Relaxed structures: R-3m Sb2Te3(0001) on P42/nmc HgI2(001)

6 cells of Sb2Te3(0001) on 5 of HgI2(001), with [1-210] along [100]; the film is strained by +2.8% and −1.1% in the plane and −1.0% along its normal. The learned potential PET-MAD placed the film on the substrate, for up to three pairs of terminations. DFT then relaxed up to 6 Å on each side of the interface, with the rest of the substrate held and the rest of the film rigid, and the same atoms of each slab alone.

The interface (20 Hg, 40 I, 36 Sb and 54 Te atoms), relaxed in r2SCAN+rVV10:
150
Lattice="4.4026 0 0 0 22.0129 0 0 0 67.2" pbc="T T F"
I 2.215 -0.001 6.908
I 2.215 4.402 6.908
I 2.215 8.805 6.908
I 2.215 13.207 6.908
I 2.215 17.61 6.908
Hg 0.015 4.395 8.68
Hg 0.015 8.798 8.68
Hg 0.015 13.2 8.68
Hg 0.015 17.603 8.68
Hg 0.015 22.006 8.68
I 0.012 2.2 10.445
I 0.012 6.602 10.445
I 0.012 11.005 10.445
I 0.012 15.407 10.445
I 0.012 19.81 10.445
I 2.201 0 13.092
I 2.201 4.403 13.092
I 2.201 8.805 13.092
I 2.201 13.208 13.092
I 2.201 17.61 13.092
Hg 2.201 2.201 14.862
Hg 2.201 6.604 14.862
Hg 2.201 11.007 14.862
Hg 2.201 15.409 14.862
Hg 2.201 19.812 14.862
I 0 2.201 16.632
I 0 6.604 16.632
I 0 11.007 16.632
I 0 15.409 16.632
I 0 19.812 16.632
I 2.201 0 19.378
I 2.201 4.403 19.378
I 2.201 8.805 19.378
I 2.201 13.208 19.378
I 2.201 17.61 19.378
Hg 0 0 21.148
Hg 0 4.403 21.148
Hg 0 8.805 21.148
Hg 0 13.208 21.148
Hg 0 17.61 21.148
I 0 2.201 22.918
I 0 6.604 22.918
I 0 11.007 22.918
I 0 15.409 22.918
I 0 19.812 22.918
I 2.327 0.038 25.595
I 2.176 4.406 25.602
I 2.209 8.805 25.603
I 2.292 13.196 25.599
I 2.029 17.622 25.613
Hg 2.844 2.249 27.306
Hg 1.641 6.615 27.309
Hg 2.822 10.992 27.304
Hg 1.838 15.384 27.329
Hg 1.889 19.869 27.326
I 0.548 2.192 29.093
I 3.918 6.58 29.089
I 0.537 11.007 29.087
I 4.09 15.403 29.109
I 4.143 19.853 29.107
Te 3.307 3.108 32.488
Te 1.191 6.759 32.514
Te 3.307 10.398 32.507
Te 1.175 14.056 32.482
Te 3.327 17.742 32.471
Te 1.174 21.438 32.465
Sb 1.154 18.959 34.149
Sb 3.339 0.618 34.152
Sb 1.155 4.283 34.18
Sb 3.344 7.947 34.196
Sb 1.15 11.611 34.178
Sb 3.347 15.282 34.154
Te 1.157 1.785 36.128
Te 3.33 5.453 36.145
Te 1.163 9.124 36.147
Te 3.332 12.793 36.135
Te 1.156 16.465 36.118
Te 3.339 20.134 36.116
Sb 3.35 2.958 38.099
Sb 1.149 6.627 38.099
Sb 3.35 10.296 38.099
Sb 1.149 13.965 38.099
Sb 3.35 17.634 38.099
Sb 1.149 21.302 38.099
Te 3.346 0.494 39.784
Te 1.145 4.163 39.784
Te 3.346 7.831 39.784
Te 1.145 11.5 39.784
Te 3.346 15.169 39.784
Te 1.145 18.838 39.784
Te 1.148 1.792 42.775
Te 3.349 5.461 42.775
Te 1.148 9.13 42.775
Te 3.349 12.798 42.775
Te 1.148 16.467 42.775
Te 3.349 20.136 42.775
Sb 3.35 2.995 44.457
Sb 1.149 6.664 44.457
Sb 3.35 10.332 44.457
Sb 1.149 14.001 44.457
Sb 3.35 17.67 44.457
Sb 1.149 21.339 44.457
Te 3.35 0.532 46.417
Te 1.149 4.201 46.417
Te 3.35 7.87 46.417
Te 1.149 11.539 46.417
Te 3.35 15.207 46.417
Te 1.149 18.876 46.417
Sb 1.149 1.735 48.378
Sb 3.35 5.404 48.378
Sb 1.149 9.073 48.378
Sb 3.35 12.742 48.378
Sb 1.149 16.411 48.378
Sb 3.35 20.079 48.378
Te 3.346 2.94 50.063
Te 1.145 6.608 50.063
Te 3.346 10.277 50.063
Te 1.145 13.946 50.063
Te 3.346 17.615 50.063
Te 1.145 21.284 50.063
Te 3.349 0.569 53.054
Te 1.148 4.238 53.054
Te 3.349 7.907 53.054
Te 1.148 11.575 53.054
Te 3.349 15.244 53.054
Te 1.148 18.913 53.054
Sb 1.149 1.772 54.736
Sb 3.35 5.441 54.736
Sb 1.149 9.11 54.736
Sb 3.35 12.778 54.736
Sb 1.149 16.447 54.736
Sb 3.35 20.116 54.736
Te 3.351 2.95 56.681
Te 1.149 6.619 56.681
Te 3.351 10.288 56.681
Te 1.149 13.957 56.681
Te 3.351 17.626 56.681
Te 1.149 21.294 56.681
Sb 3.354 0.469 58.644
Sb 1.153 4.138 58.644
Sb 3.354 7.806 58.644
Sb 1.153 11.475 58.644
Sb 3.354 15.144 58.644
Sb 1.153 18.813 58.644
Te 1.152 1.657 60.322
Te 3.353 5.326 60.322
Te 1.152 8.995 60.322
Te 3.353 12.664 60.322
Te 1.152 16.332 60.322
Te 3.353 20.001 60.322

The strained slab of R-3m Sb2Te3(0001) alone (36 Sb and 54 Te atoms), relaxed in r2SCAN+rVV10:
90
Lattice="4.4026 0 0 0 22.0129 0 0 0 40.96" pbc="T T F"
Te 3.347 3.082 6.576
Te 1.146 6.75 6.577
Te 3.346 10.418 6.576
Te 1.144 14.091 6.58
Te 3.346 17.759 6.575
Te 1.146 21.426 6.58
Sb 3.348 7.946 8.249
Sb 1.146 11.614 8.248
Sb 3.348 0.61 8.253
Sb 1.147 4.275 8.25
Sb 3.346 15.287 8.252
Sb 1.146 18.951 8.251
Te 1.143 1.793 10.211
Te 3.346 5.461 10.209
Te 1.143 9.129 10.207
Te 3.345 12.797 10.208
Te 1.143 16.468 10.21
Te 3.345 20.136 10.209
Sb 3.347 2.959 12.161
Sb 1.146 6.628 12.161
Sb 3.347 10.297 12.161
Sb 1.146 13.966 12.161
Sb 3.347 17.634 12.161
Sb 1.146 21.303 12.161
Te 3.344 0.494 13.847
Te 1.142 4.163 13.847
Te 3.344 7.832 13.847
Te 1.142 11.501 13.847
Te 3.344 15.17 13.847
Te 1.142 18.839 13.847
Te 1.145 1.793 16.838
Te 3.346 5.462 16.838
Te 1.145 9.13 16.838
Te 3.346 12.799 16.838
Te 1.145 16.468 16.838
Te 3.346 20.137 16.838
Sb 3.348 2.996 18.52
Sb 1.146 6.665 18.52
Sb 3.348 10.333 18.52
Sb 1.146 14.002 18.52
Sb 3.348 17.671 18.52
Sb 1.146 21.34 18.52
Te 3.348 0.533 20.479
Te 1.146 4.202 20.479
Te 3.348 7.871 20.479
Te 1.146 11.539 20.479
Te 3.348 15.208 20.479
Te 1.146 18.877 20.479
Sb 1.146 1.736 22.44
Sb 3.347 5.405 22.44
Sb 1.146 9.074 22.44
Sb 3.347 12.743 22.44
Sb 1.146 16.412 22.44
Sb 3.347 20.08 22.44
Te 3.344 2.94 24.126
Te 1.142 6.609 24.126
Te 3.344 10.278 24.126
Te 1.142 13.947 24.126
Te 3.344 17.616 24.126
Te 1.142 21.285 24.126
Te 3.346 0.57 27.117
Te 1.145 4.239 27.117
Te 3.346 7.907 27.117
Te 1.145 11.576 27.117
Te 3.346 15.245 27.117
Te 1.145 18.914 27.117
Sb 1.146 1.773 28.799
Sb 3.348 5.442 28.799
Sb 1.146 9.11 28.799
Sb 3.348 12.779 28.799
Sb 1.146 16.448 28.799
Sb 3.348 20.117 28.799
Te 3.348 2.951 30.744
Te 1.147 6.62 30.744
Te 3.348 10.289 30.744
Te 1.147 13.958 30.744
Te 3.348 17.627 30.744
Te 1.147 21.295 30.744
Sb 3.352 0.47 32.707
Sb 1.15 4.138 32.707
Sb 3.352 7.807 32.707
Sb 1.15 11.476 32.707
Sb 3.352 15.145 32.707
Sb 1.15 18.814 32.707
Te 1.149 1.658 34.385
Te 3.351 5.327 34.385
Te 1.149 8.996 34.385
Te 3.351 12.664 34.385
Te 1.149 16.333 34.385
Te 3.351 20.002 34.385
